Relaxed surfaces of AlGaAs2O8 (P-1)

Miller indices refer to the conventional cell with roughly a = 4.3 Å, b = 5.3 Å, c = 9.5 Å, alpha = 90.0°, beta = 92.4°, gamma = 90.0°. A slab's termination, or an adsorbate's site, needn't be the most stable one. Unless it was free, the lattice is the bulk crystal's, which may come from another functional.

A (010) slab (4 Al, 8 As, 4 Ga and 32 O atoms), relaxed in r2SCAN:
48
Lattice="4.3354 0 0 0.4138 9.4683 0 0 0 23.4288" pbc="T T F"
O 0.591 4.19 6.059
O 4.018 7.146 6.788
O 1.06 0.136 6.914
O 3.249 1.959 6.925
As 4.27 3.264 7.196
As 0.527 8.404 7.561
Al 2.162 1.16 8.15
Ga 3.033 6.162 8.075
O 3.25 4.354 8.224
O 1.12 2.671 8.355
O 1.643 7.456 8.493
O 3.617 9.101 8.517
O 1.132 0.378 9.694
O 3.22 1.938 9.657
O 1.294 5.196 9.676
Ga 2.226 3.593 9.802
O 3.602 6.766 9.771
Al 2.558 8.298 9.985
As 4.328 1.181 10.818
As 0.345 5.921 10.92
O 1.012 2.672 11.109
O 3.534 4.458 11.12
O 3.761 9.137 11.149
O 1.372 7.451 11.182
O 3.372 2.025 12.247
O 0.982 0.34 12.28
O 1.21 5.019 12.309
O 3.732 6.805 12.32
As 4.399 3.555 12.509
As 0.415 8.295 12.611
Al 2.186 1.179 13.444
Ga 2.518 5.883 13.627
O 1.141 2.711 13.658
O 3.612 9.098 13.735
O 3.45 4.28 13.753
O 1.523 7.539 13.772
O 1.126 0.376 14.912
O 3.101 2.02 14.936
O 3.624 6.805 15.074
O 1.493 5.122 15.205
Al 2.581 8.317 15.279
Ga 1.71 3.315 15.354
As 4.216 1.073 15.868
As 0.473 6.213 16.233
O 1.495 7.517 16.504
O 3.684 9.341 16.514
O 0.726 2.331 16.64
O 4.153 5.287 17.37

A (-112) slab (8 Al, 16 As, 8 Ga and 64 O atoms), relaxed in r2SCAN:
96
Lattice="6.8475 0 0 -1.629 11.4277 0 0 0 24.571" pbc="T T F"
O 2.329 7.202 7.047
O -0.197 1.465 7.068
O 0.828 3.756 7.18
O 3.487 9.46 7.25
O 3.428 4.821 7.325
O -0.864 10.492 7.411
Ga 2.55 3.269 7.85
O 2.334 1.306 7.891
O 4.564 2.436 7.949
O 4.88 7.1 7.868
O 0.27 8.25 7.909
Al 5.159 8.982 7.902
As 6.301 3.045 7.977
As 2.047 8.812 7.96
As 0.692 0.534 8.24
As 3.264 6.273 8.204
Ga -0.166 6.436 8.426
Al 4.045 0.732 8.529
O 5.86 4.671 8.646
O 1.651 10.426 8.696
O 5.737 0.07 9.028
O 1.54 5.696 8.99
O 2.729 7.938 9.312
O 0.183 2.246 9.361
O 2.533 3.423 9.804
O 5.072 9.145 9.767
O 3.688 5.667 9.953
O -0.536 11.354 9.977
O 3.526 1.026 10.262
O -0.665 6.781 10.253
Ga 5.414 5.033 10.599
As 2.001 5.05 10.628
Al 1.173 10.749 10.6
As 4.576 10.816 10.622
O 4.974 3.172 10.786
O 0.681 8.978 10.782
O 0.415 4.336 10.972
O 2.968 10.142 10.965
As -0.9 8.292 11.147
Al -0.07 2.55 11.187
As 3.367 2.55 11.175
Ga 2.558 8.272 11.173
O 1.782 6.543 11.528
O 6.048 0.875 11.559
O 1.662 1.946 11.786
O 4.296 7.607 11.785
O 2.889 4.166 12.031
O 5.424 9.89 11.987
O 0.969 11.022 12.54
O 5.28 5.297 12.584
O 3.824 1.814 12.785
O -0.439 7.58 12.786
O 6.285 2.884 13.012
O 2.076 8.644 13.043
As 2.119 1.21 13.396
Al 5.556 1.209 13.384
Ga 1.299 6.915 13.398
As 4.757 6.895 13.424
O 0.889 5.046 13.606
O 3.442 10.852 13.599
O 0.512 0.588 13.785
O 3.176 6.209 13.789
As 6.128 4.372 13.949
As 1.856 10.137 13.943
Al 2.685 4.438 13.971
Ga 5.29 10.154 13.972
O 1.96 2.734 14.309
O 4.522 8.406 14.318
O 4.393 3.833 14.594
O 0.169 9.52 14.618
O 2.953 0.337 14.767
O 5.632 6.043 14.804
O 5.303 1.513 15.21
O 1.128 7.249 15.259
O -0.251 3.69 15.543
O 2.317 9.492 15.581
O 2.206 4.761 15.875
O 4.845 10.517 15.925
Al 1.441 3.027 16.042
Ga 4.023 8.751 16.145
As 4.795 3.225 16.331
As 0.593 8.915 16.367
As 6.033 0.715 16.594
O 0.923 1.324 16.622
As 1.81 6.375 16.611
Ga 2.936 0.49 16.721
O 3.152 2.454 16.68
Al 5.545 6.205 16.669
O 3.588 6.938 16.662
O -1.023 8.087 16.703
O 4.722 4.695 17.16
O 0.429 10.366 17.246
O 0.37 5.727 17.321
O 4.658 0.003 17.391
O 5.683 2.295 17.503
O 1.528 7.986 17.524

A (010) slab (6 Al, 12 As, 6 Ga and 48 O atoms), relaxed in r2SCAN with the first 36 atoms held:
72
Lattice="4.3354 0 0 0.4138 9.4683 0 0 0 28.7314" pbc="T T F"
As 4.374 1.164 10.857
As 0.268 5.945 10.88
O 1.049 2.673 11.126
O 1.328 7.449 11.15
O 3.762 9.132 11.123
O 3.553 4.435 11.156
O 0.981 0.344 12.306
O 3.416 2.028 12.279
O 1.191 5.042 12.273
O 3.695 6.803 12.302
As 4.476 3.531 12.549
As 0.369 8.313 12.572
Al 2.211 1.181 13.548
Ga 2.426 5.93 13.522
O 1.248 2.761 13.686
O 3.415 4.297 13.724
O 3.575 9.058 13.717
O 1.455 7.575 13.753
O 1.165 0.423 15.014
O 3.286 1.905 14.978
O 1.326 5.184 15.008
O 3.493 6.719 15.045
Ga 2.314 3.55 15.21
Al 2.53 8.3 15.183
As 4.371 1.168 16.159
As 0.265 5.95 16.183
O 1.046 2.678 16.429
O 3.759 9.136 16.426
O 3.55 4.439 16.459
O 1.325 7.453 16.452
O 0.979 0.349 17.608
O 3.413 2.032 17.582
O 1.188 5.046 17.575
O 3.692 6.807 17.605
As 4.473 3.535 17.851
As 0.367 8.317 17.875
O 0.607 4.228 6.11
O 3.987 7.164 6.759
O 1.054 0.154 6.913
O 3.263 1.98 6.944
As 4.286 3.281 7.233
As 0.508 8.419 7.531
Ga 2.99 6.162 8.028
Al 2.182 1.182 8.176
O 3.25 4.367 8.247
O 1.136 2.682 8.382
O 1.613 7.461 8.464
O 3.609 9.104 8.508
O 1.143 0.378 9.7
O 3.248 1.934 9.69
O 1.267 5.204 9.674
O 3.551 6.77 9.736
Ga 2.245 3.609 9.848
Al 2.534 8.3 9.955
Al 2.207 1.18 18.776
Ga 2.496 5.872 18.883
O 1.19 2.711 18.995
O 1.493 7.547 19.042
O 3.598 9.103 19.031
O 3.474 4.277 19.057
O 1.131 0.377 20.223
O 3.128 2.02 20.268
O 3.605 6.799 20.35
O 1.491 5.114 20.484
Al 2.559 8.299 20.556
Ga 1.751 3.319 20.704
As 4.233 1.062 21.201
As 0.454 6.2 21.498
O 1.478 7.5 21.787
O 3.686 9.327 21.818
O 0.754 2.316 21.972
O 4.134 5.253 22.622
